Relaxed structures: NiAl(110) on TaN-ended TaN(11−21) (ε-TaN structure)

The metal film is strained to fit the substrate, and the learned potential PET-MAD placed it. DFT then relaxed the substrate's upper half and the film's two nearest planes, with the rest of the film rigid.

The substrate's slab alone (30 N and 30 Ta atoms), relaxed in r2SCAN+rVV10:
60
Lattice="5.1009 5.886 0 -6.792 5.886 0 0 0 28.1239" pbc="T T F"
N -1.729 2.735 5.5
N -2.574 8.621 5.5
N 1.261 1.68 6.33
Ta -1.768 4.463 6.257
N 0.416 7.566 6.33
Ta -2.614 10.348 6.257
N -3.124 5.948 6.574
N 2.823 5.948 6.574
Ta -0.738 1.657 6.729
Ta -1.584 7.543 6.729
Ta -5.154 5.702 6.825
Ta 0.792 5.702 6.825
Ta 2.24 2.652 7.735
Ta 1.394 8.538 7.735
N -0.888 5.81 8.11
N -1.734 11.696 8.11
N -1.929 1.968 8.535
N -4.562 4.321 8.486
N 1.384 4.321 8.486
N -2.775 7.854 8.535
Ta -0.678 3.783 8.735
Ta -2.943 5.747 8.731
Ta 3.004 5.747 8.731
Ta -1.524 9.669 8.735
Ta 0.846 0.976 9.685
Ta 0 6.862 9.685
N -2.31 4.203 10.106
N 3.637 4.203 10.106
N -0.016 2.622 10.472
N -4.178 6.236 10.458
N 1.768 6.236 10.458
N -0.861 8.508 10.472
Ta -2.129 2.13 10.663
Ta -4.37 4.081 10.658
Ta 1.576 4.081 10.658
Ta -2.975 8.015 10.663
Ta -1.419 5.215 11.636
Ta -2.264 11.101 11.636
N -4.532 8.482 12.108
N 1.414 8.482 12.108
N 0.375 4.583 12.363
N -2.299 6.901 12.363
N 3.647 6.901 12.363
N -0.471 10.47 12.363
Ta 0.162 2.436 12.616
Ta -4.394 6.386 12.614
Ta 1.552 6.386 12.614
Ta -0.683 8.322 12.616
Ta -2.765 3.661 13.61
Ta -3.61 9.547 13.61
N -6.024 6.765 13.939
N -0.078 6.765 13.939
N -1.01 2.944 14.388
Ta 0.107 4.751 14.377
N -3.729 5.3 14.388
N 2.218 5.3 14.388
Ta -2.1 6.658 14.376
Ta 3.846 6.658 14.376
N -1.855 8.83 14.388
Ta -0.739 10.637 14.377

The strained film alone (24 Al and 24 Ni atoms), relaxed in r2SCAN+rVV10:
48
Lattice="5.1009 5.886 0 -6.792 5.886 0 0 0 28.1239" pbc="T T F"
Al -1.485 1.8 16.468
Al -3.749 3.762 16.468
Al 1.065 4.743 16.468
Al -6.013 5.724 16.468
Al -1.199 6.705 16.468
Al -3.463 8.667 16.468
Ni 0.922 2.291 16.701
Ni -1.342 4.253 16.701
Ni 3.473 5.234 16.701
Ni -3.606 6.215 16.701
Ni 1.209 7.196 16.701
Ni -1.055 9.158 16.701
Ni -0.353 0.819 18.586
Ni -2.618 2.78 18.586
Al -0.21 3.271 18.55
Ni 2.197 3.761 18.586
Ni -4.881 4.742 18.586
Al -2.474 5.233 18.55
Ni -0.067 5.723 18.586
Al 2.34 6.214 18.55
Al -4.738 7.195 18.55
Ni -2.331 7.686 18.586
Al 0.076 8.176 18.55
Al -2.188 10.138 18.55
Al -1.485 1.8 20.538
Ni 0.922 2.29 20.538
Al -3.749 3.762 20.538
Ni -1.342 4.252 20.538
Al 1.065 4.743 20.538
Ni 3.472 5.233 20.538
Al -6.013 5.724 20.538
Ni -3.606 6.214 20.538
Al -1.199 6.705 20.538
Ni 1.208 7.195 20.538
Al -3.463 8.667 20.538
Ni -1.056 9.157 20.538
Ni -0.353 0.819 22.558
Ni -2.617 2.781 22.558
Al -0.21 3.271 22.558
Ni 2.197 3.762 22.558
Ni -4.881 4.743 22.558
Al -2.474 5.233 22.558
Ni -0.067 5.723 22.558
Al 2.34 6.214 22.558
Al -4.738 7.195 22.558
Ni -2.331 7.686 22.558
Al 0.076 8.176 22.558
Al -2.188 10.138 22.558
